Relaxed structures: I-42d CuBSe2(101) on P63/mmc MoTe2(0001)

3 cells of CuBSe2(101) on 8 of MoTe2(0001), with [11-1] along [1-100]; the film is strained by +2.9% and −2.6% in the plane and +0.4% along its normal. The learned potential PET-MAD placed the film on the substrate, for up to three pairs of terminations. DFT then relaxed up to 6 Å on each side of the interface, with the rest of the substrate held and the rest of the film rigid, and the same atoms of each slab alone.

The interface (24 B, 24 Cu, 32 Mo, 48 Se and 64 Te atoms), relaxed in r2SCAN+rVV10:
192
Lattice="0 6.1415 0 -14.1833 0 0 0 0 60.48" pbc="T T F"
Te -12.415 1.024 7.813
Te -8.869 1.024 7.813
Te -5.324 1.024 7.813
Te -1.778 1.024 7.813
Te -10.642 4.094 7.813
Te -7.097 4.094 7.813
Te -3.551 4.094 7.813
Te -0.005 4.094 7.813
Mo -10.644 2.048 9.603
Mo -7.099 2.048 9.603
Mo -3.553 2.048 9.603
Mo -0.007 2.048 9.603
Mo -12.417 5.119 9.603
Mo -8.871 5.119 9.603
Mo -5.326 5.119 9.603
Mo -1.78 5.119 9.603
Te -12.416 1.024 11.397
Te -8.87 1.024 11.397
Te -5.325 1.024 11.397
Te -1.779 1.024 11.397
Te -10.643 4.094 11.397
Te -7.098 4.094 11.397
Te -3.552 4.094 11.397
Te -0.006 4.094 11.397
Te -10.637 2.047 14.875
Te -7.092 2.047 14.875
Te -3.546 2.047 14.875
Te 0 2.047 14.875
Te -12.41 5.118 14.875
Te -8.865 5.118 14.875
Te -5.319 5.118 14.875
Te -1.773 5.118 14.875
Mo -12.41 1.024 16.67
Mo -8.865 1.024 16.67
Mo -5.319 1.024 16.67
Mo -1.773 1.024 16.67
Mo -10.637 4.094 16.67
Mo -7.092 4.094 16.67
Mo -3.546 4.094 16.67
Mo 0 4.094 16.67
Te -10.637 2.047 18.465
Te -7.092 2.047 18.465
Te -3.546 2.047 18.465
Te 0 2.047 18.465
Te -12.41 5.118 18.465
Te -8.865 5.118 18.465
Te -5.319 5.118 18.465
Te -1.773 5.118 18.465
Te -12.41 1.024 21.994
Te -8.865 1.024 21.994
Te -5.319 1.024 21.994
Te -1.773 1.024 21.994
Te -10.637 4.094 21.994
Te -7.092 4.094 21.994
Te -3.546 4.094 21.994
Te 0 4.094 21.994
Mo -10.637 2.047 23.79
Mo -7.092 2.047 23.79
Mo -3.546 2.047 23.79
Mo 0 2.047 23.79
Mo -12.41 5.118 23.79
Mo -8.865 5.118 23.79
Mo -5.319 5.118 23.79
Mo -1.773 5.118 23.79
Te -12.41 1.024 25.585
Te -8.865 1.024 25.585
Te -5.319 1.024 25.585
Te -1.773 1.024 25.585
Te -10.637 4.094 25.585
Te -7.092 4.094 25.585
Te -3.546 4.094 25.585
Te 0 4.094 25.585
Te -10.666 2.056 29.045
Te -7.146 2.063 29.05
Te -12.457 5.13 29.037
Te -3.577 2.092 29.101
Te -0.06 2.06 29.081
Te -8.889 5.125 29.069
Te -5.342 5.132 29.084
Te -1.82 5.175 29.091
Mo -12.431 1.032 30.835
Mo -5.388 1.069 30.845
Mo -10.688 4.108 30.834
Mo -0.045 4.127 30.843
Mo -8.906 1.031 30.858
Mo -1.825 1.058 30.916
Mo -7.125 4.084 30.869
Mo -3.557 4.136 30.897
Te -14.165 2.076 32.627
Te -10.679 2.084 32.635
Te -12.466 5.123 32.621
Te -8.912 5.092 32.649
Te -5.348 5.174 32.613
Te -7.157 2.038 32.671
Te -3.669 2.091 32.692
Te -1.76 5.16 32.723
Cu -4.671 2.543 35.106
Cu -1.014 5.978 35.095
Cu -9.455 4.685 35.18
Se -11.054 0.161 35.507
Se -6.282 4.165 35.533
Se -1.552 2.056 35.573
Cu -8.996 0.802 36.425
Cu -13.74 2.876 36.443
Cu -4.216 4.892 36.36
Se -4.329 1.059 36.942
Se -9.044 3.128 36.911
Se -13.841 5.172 36.913
B -11.935 6.093 37.307
B -2.462 1.946 37.373
B -7.161 3.983 37.357
Se -12.205 1.963 37.896
Se -2.734 3.991 37.893
Se -7.459 6.029 37.894
B -10.529 3.111 38.436
B -5.794 1.038 38.459
B -1.068 5.138 38.468
Se -1.556 0.953 38.911
Se -6.277 2.993 38.899
Se -11.047 5.065 38.854
Cu -9.088 0.058 39.59
Cu -13.799 2.103 39.609
Cu -4.337 4.148 39.602
Se -5.01 0.185 40.202
Se -9.742 2.249 40.186
Se -0.283 4.281 40.205
Cu -2.942 1.177 40.766
Cu -7.67 3.224 40.766
Cu -12.398 5.272 40.766
Se -12.761 1.32 41.585
Se -3.306 3.368 41.585
Se -8.033 5.415 41.585
B -6.186 0.222 41.943
B -10.914 2.269 41.943
B -1.459 4.316 41.943
Se -1.696 0.176 42.52
Se -6.423 2.224 42.52
Se -11.151 4.271 42.52
B -0.007 1.311 43.108
B -4.735 3.358 43.108
B -9.463 5.405 43.108
Se -9.964 1.248 43.48
Se -0.508 3.295 43.48
Se -5.236 5.342 43.48
Cu -3.291 0.338 44.257
Cu -8.018 2.385 44.257
Cu -12.746 4.432 44.257
Se -13.391 0.489 44.85
Se -3.936 2.537 44.85
Se -8.664 4.584 44.85
Cu -11.309 1.486 45.412
Cu -1.854 3.534 45.412
Cu -6.582 5.581 45.412
Se -6.945 1.629 46.231
Se -11.673 3.677 46.231
Se -2.217 5.724 46.231
B -0.37 0.531 46.589
B -5.098 2.578 46.589
B -9.826 4.626 46.589
Se -10.063 0.485 47.166
Se -0.607 2.533 47.166
Se -5.335 4.58 47.166
B -8.368 1.623 47.745
B -13.096 3.67 47.745
B -3.64 5.717 47.745
Se -4.16 1.545 48.13
Se -8.888 3.592 48.13
Se -13.616 5.64 48.13
Cu -11.688 0.642 48.894
Cu -2.232 2.689 48.894
Cu -6.96 4.736 48.894
Se -7.582 0.807 49.481
Se -12.31 2.854 49.481
Se -2.854 4.901 49.481
Cu -5.471 1.682 50.101
Cu -10.199 3.729 50.101
Cu -0.743 5.776 50.101
Se -1.106 1.851 50.808
Se -5.834 3.898 50.808
Se -10.562 5.946 50.808
B -8.705 0.903 51.235
B -13.432 2.95 51.235
B -3.977 4.997 51.235
B -12.242 0.076 51.776
B -2.787 2.123 51.776
B -7.514 4.171 51.776
Se -4.273 0.781 51.97
Se -9.001 2.828 51.97
Se -13.728 4.875 51.97
Se -12.528 1.82 52.673
Se -3.073 3.867 52.673
Se -7.801 5.914 52.673

The strained slab of I-42d CuBSe2(101) alone (24 B, 24 Cu and 48 Se atoms), relaxed in r2SCAN+rVV10:
96
Lattice="0 6.1415 0 -14.1833 0 0 0 0 30.72" pbc="T T F"
Se -11.183 0.206 6.716
Se -1.726 2.253 6.714
Se -6.454 4.301 6.715
Cu -0.493 0.443 6.95
Cu -5.22 2.491 6.952
Cu -9.949 4.538 6.952
Cu -9.092 0.706 7.72
Cu -13.819 2.753 7.718
Cu -4.363 4.801 7.719
Se -4.319 0.983 8.32
Se -9.048 3.03 8.32
Se -13.776 5.077 8.318
B -2.463 2 8.626
B -7.191 4.047 8.626
B -11.92 6.094 8.627
Se -12.228 1.953 9.236
Se -2.772 4.001 9.236
Se -7.5 6.048 9.236
B -5.815 1.046 9.815
B -10.543 3.093 9.815
B -1.086 5.141 9.815
Se -1.566 0.975 10.195
Se -6.294 3.022 10.195
Se -11.021 5.069 10.195
Cu -9.09 0.06 10.957
Cu -13.818 2.107 10.957
Cu -4.362 4.154 10.957
Se -5.021 0.199 11.55
Se -0.294 4.293 11.55
Se -9.749 2.246 11.55
Cu -2.94 1.186 12.106
Cu -7.668 3.233 12.106
Cu -12.396 5.28 12.106
Se -12.759 1.329 12.925
Se -3.304 3.376 12.925
Se -8.032 5.423 12.925
B -6.185 0.231 13.283
B -10.912 2.278 13.283
B -1.457 4.325 13.283
Se -1.694 0.185 13.86
Se -6.421 2.232 13.86
Se -11.149 4.279 13.86
B -0.005 1.319 14.448
B -4.733 3.367 14.448
B -9.461 5.414 14.448
Se -9.962 1.257 14.82
Se -0.506 3.304 14.82
Se -5.234 5.351 14.82
Cu -3.289 0.346 15.597
Cu -8.016 2.393 15.597
Cu -12.744 4.441 15.597
Se -13.389 0.498 16.19
Se -3.934 2.545 16.19
Se -8.662 4.592 16.19
Cu -11.307 1.495 16.752
Cu -1.852 3.542 16.752
Cu -6.58 5.589 16.752
Se -6.943 1.638 17.571
Se -11.671 3.685 17.571
Se -2.216 5.732 17.571
B -0.368 0.54 17.929
B -5.096 2.587 17.929
B -9.824 4.634 17.929
Se -10.061 0.494 18.506
Se -0.605 2.541 18.506
Se -5.333 4.588 18.506
B -8.366 1.631 19.085
B -13.094 3.679 19.085
B -3.638 5.726 19.085
Se -4.159 1.554 19.47
Se -8.886 3.601 19.47
Se -13.614 5.648 19.47
Cu -11.686 0.65 20.235
Cu -2.23 2.698 20.235
Cu -6.958 4.745 20.235
Se -7.58 0.815 20.821
Se -12.308 2.862 20.821
Se -2.853 4.91 20.821
Cu -5.469 1.691 21.441
Cu -10.197 3.738 21.441
Cu -0.742 5.785 21.441
Se -1.104 1.86 22.148
Se -5.832 3.907 22.148
Se -10.56 5.954 22.148
B -8.703 0.911 22.575
B -13.43 2.958 22.575
B -3.975 5.006 22.575
B -12.24 0.085 23.117
B -2.785 2.132 23.117
B -7.512 4.179 23.117
Se -4.271 0.789 23.31
Se -8.999 2.837 23.31
Se -13.726 4.884 23.31
Se -12.526 1.828 24.013
Se -3.071 3.876 24.013
Se -7.799 5.923 24.013

The interface (24 B, 24 Cu, 32 Mo, 48 Se and 64 Te atoms), relaxed in r2SCAN+rVV10:
192
Lattice="0 6.1415 0 -14.1833 0 0 0 0 60.48" pbc="T T F"
Te -12.415 1.024 7.622
Te -8.869 1.024 7.622
Te -5.324 1.024 7.622
Te -1.778 1.024 7.622
Te -10.642 4.094 7.622
Te -7.097 4.094 7.622
Te -3.551 4.094 7.622
Te -0.005 4.094 7.622
Mo -10.644 2.048 9.412
Mo -7.099 2.048 9.412
Mo -3.553 2.048 9.412
Mo -0.007 2.048 9.412
Mo -12.417 5.119 9.412
Mo -8.871 5.119 9.412
Mo -5.326 5.119 9.412
Mo -1.78 5.119 9.412
Te -12.416 1.024 11.205
Te -8.87 1.024 11.205
Te -5.325 1.024 11.205
Te -1.779 1.024 11.205
Te -10.643 4.094 11.205
Te -7.098 4.094 11.205
Te -3.552 4.094 11.205
Te -0.006 4.094 11.205
Te -10.637 2.047 14.683
Te -7.092 2.047 14.683
Te -3.546 2.047 14.683
Te 0 2.047 14.683
Te -12.41 5.118 14.683
Te -8.865 5.118 14.683
Te -5.319 5.118 14.683
Te -1.773 5.118 14.683
Mo -12.41 1.024 16.479
Mo -8.865 1.024 16.479
Mo -5.319 1.024 16.479
Mo -1.773 1.024 16.479
Mo -10.637 4.094 16.479
Mo -7.092 4.094 16.479
Mo -3.546 4.094 16.479
Mo 0 4.094 16.479
Te -10.637 2.047 18.274
Te -7.092 2.047 18.274
Te -3.546 2.047 18.274
Te 0 2.047 18.274
Te -12.41 5.118 18.274
Te -8.865 5.118 18.274
Te -5.319 5.118 18.274
Te -1.773 5.118 18.274
Te -12.41 1.024 21.803
Te -8.865 1.024 21.803
Te -5.319 1.024 21.803
Te -1.773 1.024 21.803
Te -10.637 4.094 21.803
Te -7.092 4.094 21.803
Te -3.546 4.094 21.803
Te 0 4.094 21.803
Mo -10.637 2.047 23.598
Mo -7.092 2.047 23.598
Mo -3.546 2.047 23.598
Mo 0 2.047 23.598
Mo -12.41 5.118 23.598
Mo -8.865 5.118 23.598
Mo -5.319 5.118 23.598
Mo -1.773 5.118 23.598
Te -12.41 1.024 25.394
Te -8.865 1.024 25.394
Te -5.319 1.024 25.394
Te -1.773 1.024 25.394
Te -10.637 4.094 25.394
Te -7.092 4.094 25.394
Te -3.546 4.094 25.394
Te 0 4.094 25.394
Te -14.154 2.043 28.852
Te -10.62 2.035 28.862
Te -7.073 2.029 28.864
Te -3.533 2.035 28.859
Te -12.393 5.111 28.863
Te -8.84 5.106 28.862
Te -5.301 5.11 28.857
Te -1.752 5.099 28.855
Mo -1.741 1.014 30.632
Mo -10.618 4.085 30.649
Mo -3.535 4.088 30.649
Mo -12.395 1.016 30.657
Mo -8.849 1.013 30.659
Mo -5.303 1.005 30.662
Mo -14.163 4.082 30.66
Mo -7.061 4.076 30.651
Te -14.171 2.033 32.45
Te -10.627 2.048 32.445
Te -3.501 2.03 32.422
Te -8.833 5.093 32.43
Te -1.764 5.117 32.427
Te -7.079 2.03 32.454
Te -12.383 5.109 32.451
Te -5.302 5.104 32.462
Se -9.6 0.481 35.649
Se -4.891 2.515 35.639
Se -0.136 4.571 35.643
Se -3.28 5.73 36.244
Se -12.727 1.642 36.26
Se -8.009 3.683 36.252
B -3.395 1.574 36.554
B -12.839 3.628 36.578
B -8.121 5.666 36.573
B -11.088 0.622 37.044
B -6.372 2.656 37.043
B -1.639 4.702 37.027
Se -6.752 0.59 37.477
Se -2.028 2.637 37.464
Se -11.469 4.694 37.475
Cu -0.056 1.517 38.09
Cu -9.503 3.571 38.095
Cu -4.777 5.613 38.087
Se -10.286 1.413 38.779
Se -5.563 3.455 38.773
Se -0.835 5.498 38.768
Cu -8.21 0.371 39.298
Cu -3.48 2.419 39.293
Cu -12.935 4.464 39.29
Se -3.831 0.235 40.136
Se -13.288 2.282 40.137
Se -8.558 4.331 40.141
B -11.439 1.361 40.503
B -6.71 3.407 40.503
B -1.982 5.454 40.5
Se -6.963 1.4 41.072
Se -2.235 3.448 41.072
Se -11.691 5.495 41.072
B -5.275 0.266 41.66
B -0.547 2.313 41.66
B -10.003 4.36 41.66
Se -1.048 0.329 42.032
Se -10.504 2.376 42.032
Se -5.776 4.423 42.032
Cu -8.558 1.239 42.809
Cu -3.831 3.286 42.809
Cu -13.286 5.333 42.809
Se -4.476 1.087 43.402
Se -13.931 3.134 43.402
Se -9.203 5.182 43.402
Cu -2.394 0.09 43.964
Cu -11.849 2.138 43.964
Cu -7.121 4.185 43.964
Se -7.485 1.995 44.783
Se -2.757 4.042 44.783
Se -12.213 6.089 44.783
B -5.638 1.046 45.141
B -0.91 3.093 45.141
B -10.366 5.14 45.141
Se -1.147 1.091 45.718
Se -10.603 3.138 45.718
Se -5.875 5.186 45.718
B -8.914 2.004 46.306
B -4.187 4.051 46.306
B -13.642 6.098 46.306
Se -9.415 0.02 46.678
Se -4.687 2.067 46.678
Se -14.143 4.114 46.678
Cu -2.742 0.93 47.455
Cu -12.198 2.977 47.455
Cu -7.47 5.024 47.455
Se -12.853 0.786 48.044
Se -8.125 2.833 48.044
Se -3.397 4.881 48.044
Cu -6.05 1.841 48.589
Cu -1.322 3.888 48.589
Cu -10.778 5.935 48.589
Se -1.67 1.709 49.421
Se -11.125 3.756 49.421
Se -6.397 5.803 49.421
B -14.023 0.75 49.777
B -9.296 2.797 49.777
B -4.568 4.844 49.777
Se -9.531 0.791 50.33
Se -4.803 2.838 50.33
Se -0.075 4.885 50.33
B -3.077 1.75 50.981
B -12.533 3.798 50.981
B -7.805 5.845 50.981
Se -12.999 1.757 51.302
Se -8.271 3.804 51.302
Se -3.543 5.852 51.302
Cu -11.217 0.241 51.837
Cu -6.489 2.288 51.837
Cu -1.761 4.336 51.837
Cu -5.311 0.108 52.61
Cu -0.583 2.155 52.61
Cu -10.039 4.202 52.61
Se -7.48 0.428 52.885
Se -2.753 2.475 52.885
Se -12.208 4.522 52.885

The strained slab of I-42d CuBSe2(101) alone (24 B, 24 Cu and 48 Se atoms), relaxed in r2SCAN+rVV10:
96
Lattice="0 6.1415 0 -14.1833 0 0 0 0 30.72" pbc="T T F"
Se -9.611 0.459 6.732
Se -4.884 2.506 6.732
Se -0.157 4.554 6.73
Se -12.739 1.631 7.377
Se -8.011 3.678 7.377
Se -3.283 5.725 7.377
B -3.39 1.573 7.658
B -12.846 3.621 7.658
B -8.117 5.668 7.658
B -11.091 0.601 8.144
B -6.363 2.648 8.145
B -1.634 4.695 8.144
Se -6.762 0.586 8.592
Se -2.034 2.633 8.592
Se -11.49 4.68 8.592
Cu -0.065 1.506 9.214
Cu -9.52 3.553 9.214
Cu -4.792 5.6 9.214
Se -10.283 1.389 9.886
Se -5.555 3.437 9.887
Se -0.828 5.484 9.886
Cu -8.208 0.359 10.427
Cu -3.48 2.406 10.427
Cu -12.936 4.453 10.427
Se -3.826 0.217 11.255
Se -13.281 2.264 11.255
Se -8.554 4.311 11.255
B -11.432 1.341 11.618
B -6.704 3.388 11.618
B -1.976 5.435 11.618
Se -6.954 1.381 12.192
Se -2.227 3.428 12.192
Se -11.682 5.475 12.192
B -5.266 0.247 12.78
B -0.538 2.294 12.78
B -9.994 4.341 12.78
Se -1.039 0.309 13.152
Se -10.495 2.357 13.152
Se -5.767 4.404 13.152
Cu -8.55 1.22 13.929
Cu -3.822 3.267 13.929
Cu -13.277 5.314 13.929
Se -4.467 1.068 14.522
Se -13.922 3.115 14.522
Se -9.195 5.162 14.522
Cu -2.385 0.071 15.084
Cu -11.84 2.118 15.084
Cu -7.113 4.165 15.084
Se -7.476 1.975 15.903
Se -2.749 4.022 15.903
Se -12.204 6.069 15.903
B -5.629 1.026 16.261
B -0.902 3.073 16.261
B -10.357 5.12 16.261
Se -1.138 1.072 16.838
Se -10.594 3.119 16.838
Se -5.866 5.166 16.838
B -8.906 1.984 17.426
B -4.178 4.032 17.426
B -13.633 6.079 17.426
Se -9.406 0 17.798
Se -4.679 2.047 17.798
Se -14.134 4.095 17.798
Cu -2.733 0.911 18.575
Cu -12.189 2.958 18.575
Cu -7.461 5.005 18.575
Se -12.844 0.767 19.164
Se -8.116 2.814 19.164
Se -3.388 4.861 19.164
Cu -6.042 1.821 19.709
Cu -1.314 3.869 19.709
Cu -10.769 5.916 19.709
Se -1.661 1.689 20.541
Se -11.117 3.736 20.541
Se -6.389 5.784 20.541
B -14.015 0.731 20.897
B -9.287 2.778 20.897
B -4.559 4.825 20.897
Se -9.522 0.771 21.45
Se -4.794 2.818 21.45
Se -0.067 4.866 21.45
B -3.068 1.731 22.101
B -12.524 3.778 22.101
B -7.796 5.825 22.101
Se -12.99 1.738 22.422
Se -8.262 3.785 22.422
Se -3.535 5.832 22.422
Cu -11.208 0.222 22.957
Cu -6.48 2.269 22.957
Cu -1.752 4.316 22.957
Cu -5.302 0.088 23.73
Cu -0.575 2.136 23.73
Cu -10.03 4.183 23.73
Se -7.472 0.409 24.004
Se -2.744 2.456 24.004
Se -12.199 4.503 24.004
